Relaxed structures from a DFT study of these cases:
- a 2-atom Ni cluster on bare monoclinic HfO2(-111)
- a single Ni adatom on bare monoclinic HfO2(-111)
- a 3-atom Ni cluster on bare monoclinic HfO2(-111)
- a 4-atom Ni cluster on bare monoclinic HfO2(-111)
- a 5-atom Ni cluster on bare monoclinic HfO2(-111)
- a 6-atom Ni cluster on bare monoclinic HfO2(-111)

They can include metastable forms and reference structures, such as a clean host or a free molecule. Learned potentials proposed many of the starting structures, and made any amorphous part.

A slab (Hf36Ni4O72, net moment 2 μB), relaxed in r2SCAN+rVV10 with the first 36 atoms held:
112
Lattice="11.8704 0 0 -4.9449 11.0328 0 0 0 27.3" pbc="T T F"
O 7.924 3.174 2
O 2.319 6.852 2
O -3.286 10.529 2
O 10.59 0.416 2.448
O 4.985 4.093 2.448
O -0.62 7.771 2.448
O 4.385 0.5 2.553
O -1.22 4.177 2.553
O 5.045 7.855 2.553
O 8.164 0.628 2.949
Hf 9.442 2.306 2.904
O 2.559 4.306 2.949
Hf 3.837 5.984 2.904
O -3.046 7.983 2.949
Hf -1.768 9.662 2.904
O 1.771 1.988 3.136
O 8.036 5.665 3.136
O 2.431 9.343 3.136
Hf 3.79 2.556 3.16
Hf -1.815 6.234 3.16
Hf 4.451 9.911 3.16
Hf 6.25 0.095 3.445
Hf 0.579 0.316 3.425
Hf 0.645 3.772 3.445
Hf 6.844 3.994 3.425
Hf 6.91 7.45 3.445
Hf 1.239 7.671 3.425
O 5.826 2.098 3.943
O 0.221 5.776 3.943
O 6.486 9.454 3.943
O -0.571 2.208 4.154
O 5.695 5.886 4.154
O 0.09 9.564 4.154
O 8.513 3.06 4.492
O 2.908 6.738 4.492
O -2.697 10.416 4.492
O 3.733 2.874 5.13
O -1.884 6.555 5.121
O 4.389 10.22 5.139
O 6.637 0.168 5.501
O 1.024 3.834 5.5
O 7.284 7.54 5.494
O 0.233 0.264 5.729
O 6.495 3.933 5.734
O 0.886 7.628 5.721
Hf 5.493 2.016 6.026
Hf -0.116 5.708 6.046
Hf 6.138 9.377 6.039
O 4.223 0.427 6.233
Hf -0.289 2.227 6.285
O -1.371 4.098 6.274
Hf 5.986 5.911 6.288
O 4.889 7.781 6.267
Hf 0.372 9.584 6.28
O 9.625 1.661 6.528
Hf 8.539 3.528 6.489
Hf 2.929 7.199 6.514
O -1.59 9.052 6.546
Hf -2.672 10.892 6.488
O 4.047 5.343 6.553
Hf 8.373 0.063 6.748
Hf 2.772 3.773 6.732
Hf -2.847 7.445 6.726
O 8.038 5.511 7.035
O 1.765 1.838 7.073
O 2.42 9.177 7.066
O 1.641 5.613 7.219
O 7.226 1.905 7.284
O -4.001 9.282 7.289
O 4.54 2.89 7.621
O -1.109 6.676 7.574
O 5.203 10.287 7.659
O -0.325 2.469 8.341
O 5.978 6.261 8.316
O 0.373 9.978 8.317
O 8.823 3.543 8.611
O -2.437 10.93 8.627
O 3.21 7.241 8.689
O 2.444 3.643 8.81
O -3.214 7.34 8.832
O 3.086 10.998 8.842
Hf 1.441 1.758 9.318
Hf 7.617 1.968 9.336
O -0.061 5.075 9.279
Hf 7.645 5.415 9.344
Hf -3.634 9.358 9.343
Hf 1.978 5.619 9.397
Hf 2.061 9.102 9.383
Hf 4.503 3.128 9.59
Hf -1.221 6.857 9.57
Hf 5.138 10.623 9.639
O 6.522 3.716 9.719
O 0.752 7.455 9.665
O 0.244 0.127 9.837
O 5.704 1.387 9.781
Hf -1.227 3.506 9.813
O 6.293 8.821 9.768
Hf 5.092 7.12 9.938
Hf -0.553 10.763 9.892
O 9.483 1.595 10.242
O 4.074 5.108 10.187
O -1.791 8.959 10.222
O 3.272 1.632 10.338
O -2.346 5.314 10.342
O 3.896 9.217 10.52
O 0.449 2.876 10.826
O 6.65 6.287 10.793
O 0.956 9.908 10.819
Ni 1.292 6.792 11.447
Ni 1.196 4.444 11.615
Ni 3.275 7.909 11.718
Ni 3.232 5.578 11.847

A slab (Hf36Ni4O72, net moment 2 μB), relaxed in r2SCAN+rVV10 with the first 36 atoms held:
112
Lattice="11.8704 0 0 -4.9449 11.0328 0 0 0 27.3" pbc="T T F"
O 7.924 3.174 2
O 2.319 6.852 2
O -3.286 10.529 2
O 10.59 0.416 2.448
O 4.985 4.093 2.448
O -0.62 7.771 2.448
O 4.385 0.5 2.553
O -1.22 4.177 2.553
O 5.045 7.855 2.553
O 8.164 0.628 2.949
Hf 9.442 2.306 2.904
O 2.559 4.306 2.949
Hf 3.837 5.984 2.904
O -3.046 7.983 2.949
Hf -1.768 9.662 2.904
O 1.771 1.988 3.136
O 8.036 5.665 3.136
O 2.431 9.343 3.136
Hf 3.79 2.556 3.16
Hf -1.815 6.234 3.16
Hf 4.451 9.911 3.16
Hf 6.25 0.095 3.445
Hf 0.579 0.316 3.425
Hf 0.645 3.772 3.445
Hf 6.844 3.994 3.425
Hf 6.91 7.45 3.445
Hf 1.239 7.671 3.425
O 5.826 2.098 3.943
O 0.221 5.776 3.943
O 6.486 9.454 3.943
O -0.571 2.208 4.154
O 5.695 5.886 4.154
O 0.09 9.564 4.154
O 8.513 3.06 4.492
O 2.908 6.738 4.492
O -2.697 10.416 4.492
O 3.733 2.894 5.134
O -1.876 6.573 5.115
O 4.396 10.242 5.138
O 6.64 0.178 5.499
O 1.033 3.838 5.502
O 7.287 7.543 5.493
O 0.237 0.272 5.732
O 6.494 3.934 5.738
O 0.88 7.624 5.729
Hf 5.485 2.024 6.024
Hf -0.105 5.703 6.037
Hf 6.137 9.377 6.037
O 4.212 0.43 6.186
O -1.377 4.098 6.228
O 4.88 7.786 6.227
Hf -0.286 2.238 6.282
Hf 5.984 5.918 6.288
Hf 0.371 9.593 6.271
Hf 8.541 3.534 6.49
Hf 2.927 7.194 6.514
Hf -2.669 10.898 6.488
O 9.637 1.664 6.554
O 4.055 5.345 6.568
O -1.577 9.044 6.583
Hf 8.376 0.074 6.746
Hf -2.851 7.441 6.716
Hf 2.767 3.789 6.764
O 8.037 5.511 7.03
O 2.42 9.187 7.044
O 1.767 1.844 7.083
O 1.634 5.606 7.242
O 7.227 1.909 7.29
O -4 9.291 7.284
O 4.525 2.868 7.635
O -1.152 6.581 7.573
O 5.197 10.265 7.665
O -0.292 2.583 8.33
O 6.021 6.359 8.298
O 0.402 10.106 8.28
O 8.859 3.549 8.609
O 3.25 7.245 8.646
O -2.414 10.942 8.624
O 2.438 3.7 8.848
O -3.193 7.369 8.822
O 3.11 11.008 8.847
Hf 1.464 1.777 9.303
Hf 7.632 1.98 9.336
Hf 7.662 5.449 9.341
Hf 2.06 9.101 9.299
Hf -3.618 9.377 9.331
O 0.766 7.497 9.376
O -0.02 5.128 9.479
Hf 1.95 5.732 9.459
Hf -1.193 6.9 9.538
Hf 4.517 3.148 9.598
Hf 5.133 10.599 9.643
O 6.542 3.741 9.653
O 0.231 0.159 9.756
Hf -1.232 3.511 9.826
O 6.323 8.854 9.815
O 5.739 1.417 9.869
Hf 5.099 7.14 9.931
Hf -0.522 10.784 9.889
O 4.199 5.137 10.104
O 9.502 1.605 10.246
O -1.762 8.972 10.214
O 3.281 1.638 10.33
O -2.339 5.344 10.331
O 3.887 9.104 10.484
O 0.442 2.812 10.845
O 6.671 6.313 10.788
O 0.975 9.861 10.786
Ni 3.206 5.532 11.619
Ni 2.938 7.807 11.561
Ni 1.267 4.251 11.721
Ni 1.279 6.389 12.385

A slab (Hf36Ni4O72), relaxed in r2SCAN+rVV10 with the first 36 atoms held:
112
Lattice="11.8704 0 0 -4.9449 11.0328 0 0 0 27.3" pbc="T T F"
O 7.924 3.174 2
O 2.319 6.852 2
O -3.286 10.529 2
O 10.59 0.416 2.448
O 4.985 4.093 2.448
O -0.62 7.771 2.448
O 4.385 0.5 2.553
O -1.22 4.177 2.553
O 5.045 7.855 2.553
O 8.164 0.628 2.949
Hf 9.442 2.306 2.904
O 2.559 4.306 2.949
Hf 3.837 5.984 2.904
O -3.046 7.983 2.949
Hf -1.768 9.662 2.904
O 1.771 1.988 3.136
O 8.036 5.665 3.136
O 2.431 9.343 3.136
Hf 3.79 2.556 3.16
Hf -1.815 6.234 3.16
Hf 4.451 9.911 3.16
Hf 6.25 0.095 3.445
Hf 0.579 0.316 3.425
Hf 0.645 3.772 3.445
Hf 6.844 3.994 3.425
Hf 6.91 7.45 3.445
Hf 1.239 7.671 3.425
O 5.826 2.098 3.943
O 0.221 5.776 3.943
O 6.486 9.454 3.943
O -0.571 2.208 4.154
O 5.695 5.886 4.154
O 0.09 9.564 4.154
O 8.513 3.06 4.492
O 2.908 6.738 4.492
O -2.697 10.416 4.492
O 3.729 2.894 5.124
O -1.87 6.551 5.134
O 4.395 10.247 5.13
O 6.631 0.159 5.502
O 1.031 3.862 5.499
O 7.297 7.53 5.495
O 0.227 0.261 5.735
O 6.487 3.952 5.723
O 0.896 7.621 5.731
Hf 5.486 2.033 6.047
Hf -0.115 5.697 6.034
Hf 6.146 9.376 6.026
O 4.226 0.42 6.242
O -1.377 4.106 6.23
O 4.872 7.785 6.191
Hf -0.281 2.242 6.296
Hf 5.975 5.914 6.275
Hf 0.374 9.588 6.279
Hf 8.54 3.53 6.498
Hf 2.935 7.222 6.498
O -1.585 9.021 6.534
Hf -2.675 10.889 6.486
O 9.654 1.669 6.578
O 4.033 5.364 6.589
Hf 8.372 0.093 6.739
Hf 2.773 3.755 6.744
Hf -2.836 7.432 6.73
O 1.765 1.836 7.042
O 8.025 5.507 7.048
O 2.423 9.199 7.078
O 7.248 1.941 7.215
O 1.612 5.606 7.291
O -3.997 9.264 7.278
O 4.473 2.896 7.612
O -1.063 6.599 7.647
O 5.185 10.222 7.637
O -0.28 2.632 8.324
O 6.022 6.429 8.289
O 0.334 9.887 8.323
O 3.199 7.254 8.631
O -2.403 10.894 8.597
O 8.884 3.613 8.664
O 8.046 0.009 8.824
O -3.17 7.346 8.819
O 2.403 3.673 8.852
Hf 1.391 1.749 9.331
Hf 7.698 5.454 9.317
Hf 1.987 5.689 9.341
Hf -3.616 9.328 9.328
Hf 7.648 2.028 9.355
O 6.384 3.815 9.392
Hf 2.085 9.163 9.359
O 5.621 1.396 9.49
Hf 4.401 3.199 9.632
Hf -1.104 6.958 9.615
Hf 5.152 10.514 9.604
O 0.238 0.06 9.666
O 0.051 5.16 9.801
O 0.911 7.5 9.796
Hf -0.616 10.807 9.825
Hf 5.052 7.099 9.878
O 6.374 8.758 9.876
Hf -1.152 3.45 9.977
O 9.653 1.458 10.21
O 3.829 5.294 10.225
O -1.741 8.966 10.243
O 3.256 1.613 10.32
O 3.928 9.011 10.337
O -2.346 5.573 10.469
O 0.404 2.603 10.799
O 6.533 6.125 10.8
O 1.057 10.192 10.819
Ni 6.306 1.167 11.344
Ni 6.644 3.542 11.346
Ni 8.586 2.143 11.718
Ni 8.817 4.394 11.756

A slab (Hf36Ni4O72), relaxed in r2SCAN+rVV10 with the first 36 atoms held:
112
Lattice="11.8704 0 0 -4.9449 11.0328 0 0 0 27.3" pbc="T T F"
O 7.924 3.174 2
O 2.319 6.852 2
O -3.286 10.529 2
O 10.59 0.416 2.448
O 4.985 4.093 2.448
O -0.62 7.771 2.448
O 4.385 0.5 2.553
O -1.22 4.177 2.553
O 5.045 7.855 2.553
O 8.164 0.628 2.949
Hf 9.442 2.306 2.904
O 2.559 4.306 2.949
Hf 3.837 5.984 2.904
O -3.046 7.983 2.949
Hf -1.768 9.662 2.904
O 1.771 1.988 3.136
O 8.036 5.665 3.136
O 2.431 9.343 3.136
Hf 3.79 2.556 3.16
Hf -1.815 6.234 3.16
Hf 4.451 9.911 3.16
Hf 6.25 0.095 3.445
Hf 0.579 0.316 3.425
Hf 0.645 3.772 3.445
Hf 6.844 3.994 3.425
Hf 6.91 7.45 3.445
Hf 1.239 7.671 3.425
O 5.826 2.098 3.943
O 0.221 5.776 3.943
O 6.486 9.454 3.943
O -0.571 2.208 4.154
O 5.695 5.886 4.154
O 0.09 9.564 4.154
O 8.513 3.06 4.492
O 2.908 6.738 4.492
O -2.697 10.416 4.492
O 3.733 2.875 5.129
O -1.884 6.556 5.122
O 4.389 10.22 5.138
O 6.636 0.167 5.501
O 1.024 3.833 5.5
O 7.285 7.54 5.494
O 0.234 0.264 5.729
O 6.495 3.934 5.733
O 0.886 7.628 5.721
Hf 5.494 2.017 6.026
Hf -0.115 5.708 6.047
Hf 6.139 9.376 6.038
O 4.223 0.428 6.231
Hf -0.289 2.227 6.284
O -1.371 4.099 6.273
Hf 5.986 5.911 6.287
O 4.889 7.781 6.266
Hf 0.372 9.584 6.281
O 9.624 1.661 6.527
Hf 8.539 3.528 6.489
Hf 2.93 7.2 6.515
O -1.589 9.053 6.547
Hf -2.671 10.892 6.487
O 4.049 5.342 6.554
Hf 8.373 0.063 6.747
Hf 2.772 3.774 6.729
Hf -2.846 7.445 6.726
O 8.038 5.511 7.036
O 1.766 1.838 7.074
O 2.421 9.176 7.068
O 1.643 5.614 7.217
O 7.226 1.907 7.283
O -4.001 9.282 7.289
O 4.539 2.887 7.621
O -1.108 6.676 7.575
O 5.203 10.287 7.657
O -0.325 2.467 8.339
O 5.977 6.259 8.317
O 0.375 9.984 8.317
O 8.824 3.543 8.61
O -2.437 10.929 8.627
O 3.217 7.238 8.689
O 2.445 3.645 8.808
O -3.212 7.34 8.832
O 3.085 11.001 8.837
Hf 1.442 1.757 9.315
Hf 7.617 1.968 9.335
O -0.059 5.074 9.273
Hf 7.647 5.417 9.344
Hf -3.633 9.358 9.343
Hf 1.981 5.618 9.396
Hf 2.065 9.105 9.389
Hf 4.503 3.129 9.589
Hf -1.216 6.856 9.572
Hf 5.14 10.629 9.636
O 6.521 3.719 9.711
O 0.759 7.455 9.665
O 0.246 0.128 9.836
O 5.705 1.39 9.788
Hf -1.226 3.508 9.81
O 6.294 8.822 9.771
Hf 5.094 7.122 9.939
Hf -0.553 10.764 9.89
O 9.481 1.597 10.242
O 4.061 5.104 10.206
O -1.79 8.959 10.225
O 3.272 1.633 10.336
O -2.345 5.314 10.34
O 3.895 9.233 10.516
O 0.446 2.875 10.821
O 6.648 6.284 10.794
O 0.955 9.911 10.821
Ni 1.312 6.803 11.441
Ni 1.185 4.447 11.606
Ni 3.308 7.922 11.725
Ni 3.254 5.574 11.896

A slab (Hf36Ni4O72, net moment 2 μB), relaxed in r2SCAN+rVV10 with the first 36 atoms held:
112
Lattice="11.8704 0 0 -4.9449 11.0328 0 0 0 27.3" pbc="T T F"
O 7.924 3.174 2
O 2.319 6.852 2
O -3.286 10.529 2
O 10.59 0.416 2.448
O 4.985 4.093 2.448
O -0.62 7.771 2.448
O 4.385 0.5 2.553
O -1.22 4.177 2.553
O 5.045 7.855 2.553
O 8.164 0.628 2.949
Hf 9.442 2.306 2.904
O 2.559 4.306 2.949
Hf 3.837 5.984 2.904
O -3.046 7.983 2.949
Hf -1.768 9.662 2.904
O 1.771 1.988 3.136
O 8.036 5.665 3.136
O 2.431 9.343 3.136
Hf 3.79 2.556 3.16
Hf -1.815 6.234 3.16
Hf 4.451 9.911 3.16
Hf 6.25 0.095 3.445
Hf 0.579 0.316 3.425
Hf 0.645 3.772 3.445
Hf 6.844 3.994 3.425
Hf 6.91 7.45 3.445
Hf 1.239 7.671 3.425
O 5.826 2.098 3.943
O 0.221 5.776 3.943
O 6.486 9.454 3.943
O -0.571 2.208 4.154
O 5.695 5.886 4.154
O 0.09 9.564 4.154
O 8.513 3.06 4.492
O 2.908 6.738 4.492
O -2.697 10.416 4.492
O 3.737 2.894 5.134
O -1.876 6.58 5.122
O 4.401 10.246 5.132
O 6.642 0.181 5.496
O 1.027 3.828 5.498
O 7.297 7.544 5.498
O 0.238 0.272 5.731
O 6.49 3.94 5.738
O 0.881 7.631 5.728
Hf 5.486 2.025 6.032
Hf -0.122 5.706 6.041
Hf 6.151 9.379 6.031
O 4.212 0.431 6.173
O -1.386 4.1 6.22
O 4.883 7.788 6.207
Hf -0.286 2.239 6.282
Hf 5.984 5.928 6.294
Hf 0.373 9.598 6.275
Hf 8.531 3.541 6.493
Hf 2.931 7.197 6.487
Hf -2.665 10.902 6.498
O 9.629 1.675 6.551
O 4.053 5.343 6.579
O -1.561 9.041 6.605
Hf 8.379 0.088 6.73
Hf 2.771 3.766 6.744
Hf -2.835 7.433 6.742
O 8.018 5.522 7.046
O 2.437 9.188 7.035
O 1.761 1.845 7.09
O 1.635 5.596 7.199
O 7.212 1.911 7.288
O -3.987 9.295 7.285
O -1.148 6.546 7.613
O 5.203 10.276 7.643
O 4.527 2.859 7.66
O -0.312 2.596 8.322
O 5.985 6.38 8.315
O 0.457 10.163 8.278
O 8.807 3.547 8.604
O 3.266 7.257 8.619
O -2.362 10.937 8.629
O 8.049 0 8.831
O 2.454 3.701 8.836
O -3.193 7.368 8.848
Hf 7.597 1.984 9.339
Hf 2.009 5.711 9.347
O 0.787 7.501 9.264
Hf 2.156 9.107 9.257
Hf -3.602 9.385 9.333
Hf 1.432 1.818 9.357
Hf 7.629 5.469 9.359
Hf 4.485 3.179 9.633
O 0.01 5.113 9.576
Hf -1.203 6.899 9.62
Hf 5.157 10.605 9.611
O 6.492 3.755 9.66
O 0.259 0.165 9.755
Hf -1.288 3.464 9.839
O 6.365 8.859 9.821
O 5.731 1.4 9.944
Hf 5.062 7.183 9.939
Hf -0.523 10.76 9.873
O 4.044 5.206 10.233
O -1.763 8.978 10.226
O 9.471 1.621 10.251
O 3.275 1.659 10.337
O -2.366 5.321 10.317
O 3.965 9.103 10.308
O 0.407 2.845 10.817
O 6.625 6.322 10.799
O 0.924 9.64 10.788
Ni 1.053 7.544 11.245
Ni 0.704 4.783 11.413
Ni 2.908 5.851 11.622
Ni 1.22 6.292 13.074

A slab (Hf36Ni4O72, net moment 2 μB), relaxed in r2SCAN+rVV10 with the first 36 atoms held:
112
Lattice="11.8704 0 0 -4.9449 11.0328 0 0 0 27.3" pbc="T T F"
O 7.924 3.174 2
O 2.319 6.852 2
O -3.286 10.529 2
O 10.59 0.416 2.448
O 4.985 4.093 2.448
O -0.62 7.771 2.448
O 4.385 0.5 2.553
O -1.22 4.177 2.553
O 5.045 7.855 2.553
O 8.164 0.628 2.949
Hf 9.442 2.306 2.904
O 2.559 4.306 2.949
Hf 3.837 5.984 2.904
O -3.046 7.983 2.949
Hf -1.768 9.662 2.904
O 1.771 1.988 3.136
O 8.036 5.665 3.136
O 2.431 9.343 3.136
Hf 3.79 2.556 3.16
Hf -1.815 6.234 3.16
Hf 4.451 9.911 3.16
Hf 6.25 0.095 3.445
Hf 0.579 0.316 3.425
Hf 0.645 3.772 3.445
Hf 6.844 3.994 3.425
Hf 6.91 7.45 3.445
Hf 1.239 7.671 3.425
O 5.826 2.098 3.943
O 0.221 5.776 3.943
O 6.486 9.454 3.943
O -0.571 2.208 4.154
O 5.695 5.886 4.154
O 0.09 9.564 4.154
O 8.513 3.06 4.492
O 2.908 6.738 4.492
O -2.697 10.416 4.492
O 3.737 2.904 5.136
O -1.871 6.586 5.123
O 4.405 10.251 5.128
O 6.64 0.184 5.494
O 1.031 3.837 5.497
O 7.298 7.542 5.499
O 0.238 0.271 5.733
O 6.49 3.944 5.737
O 0.883 7.627 5.731
Hf 5.483 2.028 6.032
Hf -0.122 5.704 6.041
Hf 6.153 9.377 6.03
O 4.211 0.432 6.165
O -1.391 4.103 6.192
O 4.88 7.788 6.203
Hf -0.282 2.242 6.274
Hf 5.981 5.928 6.295
Hf 0.372 9.598 6.271
Hf 8.534 3.549 6.494
Hf 2.931 7.194 6.488
Hf -2.664 10.905 6.502
O 9.637 1.68 6.563
O 4.047 5.343 6.583
O -1.555 9.034 6.61
Hf 8.381 0.098 6.718
Hf -2.832 7.428 6.744
Hf 2.765 3.764 6.754
O 8.016 5.525 7.048
O 2.442 9.191 7.021
O 1.766 1.846 7.079
O 1.624 5.595 7.226
O 7.212 1.922 7.279
O -3.982 9.288 7.283
O -1.149 6.516 7.625
O 5.195 10.265 7.634
O 4.52 2.861 7.666
O -0.285 2.679 8.293
O 5.987 6.385 8.316
O 0.467 10.19 8.264
O 8.807 3.557 8.606
O 3.267 7.26 8.621
O -2.339 10.924 8.625
O 8.049 0.015 8.811
O 2.457 3.719 8.859
O -3.183 7.368 8.852
Hf 2.169 9.129 9.224
Hf 7.6 1.997 9.328
O 0.794 7.538 9.252
Hf -3.587 9.38 9.329
Hf 1.414 1.828 9.372
Hf 7.643 5.469 9.362
Hf 2.01 5.725 9.361
Hf 4.481 3.191 9.637
Hf -1.186 6.909 9.626
Hf 5.16 10.618 9.596
O 0.259 0.148 9.669
O 6.484 3.77 9.66
O 0.038 5.13 9.696
O 6.378 8.864 9.841
O 5.727 1.423 9.931
Hf -1.254 3.457 9.853
Hf 5.081 7.205 9.936
Hf -0.516 10.785 9.858
O 9.468 1.614 10.231
O -1.735 8.973 10.232
O 3.279 1.666 10.332
O 3.984 5.239 10.292
O -2.361 5.325 10.322
O 3.97 9.117 10.285
O 0.331 2.698 10.791
O 6.625 6.32 10.8
O 0.968 9.71 10.781
Ni 1.141 7.739 11.322
Ni 0.587 5.516 11.531
Ni 2.932 6.095 11.663
Ni 1.488 6.679 13.266

A slab (Hf36Ni4O72, net moment 2 μB), relaxed in PBEsol with the first 36 atoms held:
112
Lattice="11.8704 0 0 -4.9449 11.0328 0 0 0 27.3" pbc="T T F"
O 7.924 3.174 2
O 2.319 6.852 2
O -3.286 10.529 2
O 10.59 0.416 2.448
O 4.985 4.093 2.448
O -0.62 7.771 2.448
O 4.385 0.5 2.553
O -1.22 4.177 2.553
O 5.045 7.855 2.553
O 8.164 0.628 2.949
Hf 9.442 2.306 2.904
O 2.559 4.306 2.949
Hf 3.837 5.984 2.904
O -3.046 7.983 2.949
Hf -1.768 9.662 2.904
O 1.771 1.988 3.136
O 8.036 5.665 3.136
O 2.431 9.343 3.136
Hf 3.79 2.556 3.16
Hf -1.815 6.234 3.16
Hf 4.451 9.911 3.16
Hf 6.25 0.095 3.445
Hf 0.579 0.316 3.425
Hf 0.645 3.772 3.445
Hf 6.844 3.994 3.425
Hf 6.91 7.45 3.445
Hf 1.239 7.671 3.425
O 5.826 2.098 3.943
O 0.221 5.776 3.943
O 6.486 9.454 3.943
O -0.571 2.208 4.154
O 5.695 5.886 4.154
O 0.09 9.564 4.154
O 8.513 3.06 4.492
O 2.908 6.738 4.492
O -2.697 10.416 4.492
O 3.729 2.893 5.123
O -1.872 6.553 5.135
O 4.394 10.241 5.129
O 6.629 0.163 5.5
O 1.027 3.862 5.497
O 7.295 7.531 5.495
O 0.229 0.258 5.73
O 6.487 3.951 5.721
O 0.896 7.621 5.728
Hf 5.486 2.026 6.036
Hf -0.124 5.695 6.031
Hf 6.144 9.37 6.02
O 4.222 0.418 6.231
O -1.379 4.102 6.225
O 4.869 7.782 6.195
Hf -0.28 2.24 6.286
Hf 5.98 5.917 6.277
Hf 0.376 9.591 6.278
Hf 8.533 3.534 6.502
Hf 2.929 7.218 6.494
O -1.579 9.02 6.546
Hf -2.677 10.883 6.486
O 9.652 1.671 6.573
O 4.031 5.363 6.588
Hf 8.375 0.098 6.739
Hf 2.768 3.759 6.739
Hf -2.835 7.427 6.741
O 1.762 1.833 7.039
O 8.019 5.51 7.051
O 2.417 9.198 7.075
O 7.24 1.941 7.216
O 1.608 5.603 7.286
O -3.991 9.26 7.278
O 4.469 2.89 7.608
O 5.189 10.227 7.624
O -1.073 6.587 7.65
O -0.281 2.623 8.314
O 6.012 6.419 8.289
O 0.347 9.926 8.321
O 3.179 7.258 8.627
O -2.398 10.899 8.603
O 8.887 3.612 8.654
O 8.058 0.004 8.817
O 2.395 3.675 8.841
O -3.17 7.34 8.831
Hf 1.395 1.738 9.321
Hf 7.659 2.031 9.349
Hf 1.981 5.695 9.333
Hf 2.088 9.153 9.34
Hf -3.608 9.332 9.325
O 6.359 3.827 9.435
Hf 7.686 5.46 9.357
O 5.624 1.412 9.523
Hf 4.386 3.205 9.605
Hf -1.123 6.948 9.626
Hf 5.153 10.502 9.594
O 0.24 0.058 9.665
O 0.043 5.161 9.807
O 0.895 7.5 9.78
Hf -0.603 10.815 9.839
Hf 5.052 7.106 9.873
O 6.372 8.769 9.856
Hf -1.137 3.449 9.959
O 9.659 1.447 10.238
O 3.823 5.291 10.214
O -1.733 8.967 10.236
O 3.256 1.625 10.314
O 3.93 9.002 10.321
O -2.363 5.586 10.528
O 0.406 2.594 10.79
O 6.539 6.194 10.8
O 1.072 10.169 10.823
Ni 6.433 1.051 11.321
Ni 6.773 3.369 11.294
Ni 8.837 4.257 11.639
Ni 8.632 1.979 11.758

A slab (Hf36Ni4O72, net moment 2 μB), relaxed in rev-vdW-DF2 with the first 36 atoms held:
112
Lattice="11.8704 0 0 -4.9449 11.0328 0 0 0 27.3" pbc="T T F"
O 7.924 3.174 2
O 2.319 6.852 2
O -3.286 10.529 2
O 10.59 0.416 2.448
O 4.985 4.093 2.448
O -0.62 7.771 2.448
O 4.385 0.5 2.553
O -1.22 4.177 2.553
O 5.045 7.855 2.553
O 8.164 0.628 2.949
Hf 9.442 2.306 2.904
O 2.559 4.306 2.949
Hf 3.837 5.984 2.904
O -3.046 7.983 2.949
Hf -1.768 9.662 2.904
O 1.771 1.988 3.136
O 8.036 5.665 3.136
O 2.431 9.343 3.136
Hf 3.79 2.556 3.16
Hf -1.815 6.234 3.16
Hf 4.451 9.911 3.16
Hf 6.25 0.095 3.445
Hf 0.579 0.316 3.425
Hf 0.645 3.772 3.445
Hf 6.844 3.994 3.425
Hf 6.91 7.45 3.445
Hf 1.239 7.671 3.425
O 5.826 2.098 3.943
O 0.221 5.776 3.943
O 6.486 9.454 3.943
O -0.571 2.208 4.154
O 5.695 5.886 4.154
O 0.09 9.564 4.154
O 8.513 3.06 4.492
O 2.908 6.738 4.492
O -2.697 10.416 4.492
O 3.726 2.893 5.138
O -1.877 6.551 5.149
O 4.39 10.243 5.145
O 6.635 0.165 5.515
O 1.03 3.863 5.511
O 7.3 7.532 5.509
O 6.485 3.948 5.743
O 0.892 7.618 5.747
O 0.225 0.256 5.751
Hf 6.144 9.373 6.041
Hf 5.487 2.028 6.058
Hf -0.123 5.697 6.052
O 4.869 7.78 6.218
O 4.221 0.418 6.256
Hf -0.281 2.24 6.313
O -1.383 4.101 6.255
Hf 5.98 5.916 6.303
Hf 0.375 9.59 6.303
Hf 8.529 3.524 6.526
Hf 2.926 7.212 6.515
Hf -2.68 10.878 6.507
O 9.648 1.666 6.594
O 4.03 5.357 6.606
O -1.583 9.015 6.56
Hf 8.37 0.087 6.772
Hf 2.766 3.749 6.766
Hf -2.837 7.419 6.768
O 1.763 1.83 7.066
O 8.02 5.504 7.083
O 2.417 9.194 7.101
O 7.231 1.935 7.268
O 1.603 5.596 7.323
O -4 9.254 7.317
O 4.474 2.884 7.649
O -1.066 6.587 7.689
O 5.191 10.22 7.669
O 6.003 6.401 8.336
O -0.291 2.609 8.358
O 0.336 9.903 8.364
O -2.394 10.894 8.637
O 8.88 3.607 8.707
O 3.185 7.251 8.662
O 2.395 3.665 8.884
O -3.171 7.332 8.873
O 3.106 11.026 8.867
Hf 1.388 1.737 9.38
Hf 7.648 2.018 9.42
Hf 7.686 5.453 9.409
Hf 1.98 5.686 9.385
Hf 2.085 9.143 9.397
Hf -3.613 9.325 9.377
O 6.359 3.819 9.511
O 5.617 1.397 9.582
O 0.237 0.054 9.731
Hf 4.384 3.193 9.66
Hf -1.123 6.944 9.68
Hf 5.147 10.497 9.651
O 0.04 5.148 9.845
Hf 5.047 7.094 9.939
O 0.898 7.489 9.85
O 6.367 8.757 9.905
Hf -0.611 10.803 9.897
Hf -1.153 3.445 10.018
O 9.647 1.446 10.296
O 3.817 5.28 10.29
O -1.746 8.96 10.313
O 3.247 1.614 10.392
O 3.922 8.993 10.4
O -2.362 5.576 10.589
O 0.404 2.595 10.858
O 6.548 6.191 10.869
O 1.065 10.146 10.887
Ni 6.453 1.025 11.435
Ni 6.782 3.356 11.408
Ni 8.862 4.259 11.761
Ni 8.652 1.951 11.886
